Relaxed surfaces of Cu3S2 (R-3m)

Miller indices refer to the conventional cell with roughly a = 3.8 Å, c = 36.7 Å. A slab's termination, or an adsorbate's site, needn't be the most stable one. Unless it was free, the lattice is the bulk crystal's, which may come from another functional.

A (0001) slab (6 Cu and 4 S atoms), relaxed in PBEsol:
10
Lattice="3.7663 0 0 -1.8831 3.2617 0 0 0 24.5988" pbc="T T F"
S 0 2.174 7.516
Cu 0 0 7.679
Cu 0 2.174 9.732
S 1.883 1.087 10.715
Cu 0 0 11.552
Cu 1.883 1.087 13.047
S 0 0 13.883
Cu 0 2.174 14.866
Cu 1.883 1.087 16.92
S 0 2.174 17.083
